Mg3InO (Pm-3m)

This crystal was modelled from Ca3InO (Pm-3m; itself a constructed crystal) by replacing Ca by Mg.

Method
VASP relaxed the cell in r2SCAN, with PBE PAW potentials (O, Mg, In_d), a 520 eV cutoff, Gaussian smearing of 0.1 eV. That geometry also served for the hybrid HSE06 (VASP). A copy was also relaxed with the machine-learned potential SevenNet-0.

Computing times, on virtual CPUs of a shared AMD EPYC server
Method | k-points | One run
r2SCAN (VASP) | 8×8×8 | 45 s on 1 CPU
mBEEF (VASP) | 8×8×8 | 79 s on 1 CPU
r2SCAN+D3(BJ) (VASP) | 8×8×8 | 73 s on 1 CPU
HSE06 (VASP) | 8×8×8 | 2 min on 16 CPUs
HSE12s (VASP) | 8×8×8 | 2.4 min on 16 CPUs
SevenNet-0 | n/a | under 1 s on 1 CPU
One run is the wall time to compute the 5-atom cell from scratch, at fixed geometry with those k-points, plus any analysis of its bands, orbitals and charges, which differs between methods. HSE06 (VASP) takes its exact exchange from every second k-point along each axis. HSE12s (VASP) takes its exact exchange from every second k-point along each axis.

HSE06 tends to make a metal's bands too wide and its moments too large, so a GGA is often nearer to measurement. The density of states is a broadened average over interpolated bands, and can be 20% or more from the value at the Fermi level itself.

Structure
The crystal is cubic (Pm-3m). Its primitive cell in JSON:
{"lattice_angstrom": [[4.3442, 0.0, 0.0], [0.0, 4.3442, 0.0], [0.0, 0.0, 4.3442]], "species": ["O", "Mg", "Mg", "Mg", "In"], "fractional": [[0.5, 0.5, 0.5], [0.0, 0.5, 0.5], [0.5, 0.0, 0.5], [0.5, 0.5, 0.0], [0.0, 0.0, 0.0]]}

Stability
At 0 K, PBEsol in the program VASP finds no imaginary vibration at the zone centre, though SevenNet-0 finds it unstable, with imaginary vibration at the zone centre (down to 81i cm⁻¹).

Properties
Property | Method and value
Formation energy (eV/atom) | r2SCAN gives −1.069, SevenNet-0 gives −0.876
Volume per atom (Å³) | r2SCAN gives 16.40, SevenNet-0 gives 16.74
Bulk modulus (GPa) | r2SCAN gives 74, SevenNet-0 gives 48
Density of states within 0.4 eV of E_F (states/eV per atom) | r2SCAN gives 0.29, HSE06 gives 0.23
Shear modulus (GPa) | r2SCAN gives 37, SevenNet-0 gives 33
Debye temperature from elasticity (K) | r2SCAN gives 393, SevenNet-0 gives 366

It has no band gap in r2SCAN. It has none in HSE06 or HSE12s either.